Relaxed crystal structures

Ru2Pd (P-3m1), relaxed in r2SCAN:
{"group": "P-3m1", "cell": {"a": 2.718, "c": 13.097}, "sites": [["Ru", "2d", "1/3", "2/3", 0.0812], ["Ru", "2d", "1/3", "2/3", 0.7605], ["Pd", "2d", "1/3", "2/3", 0.4104]]}
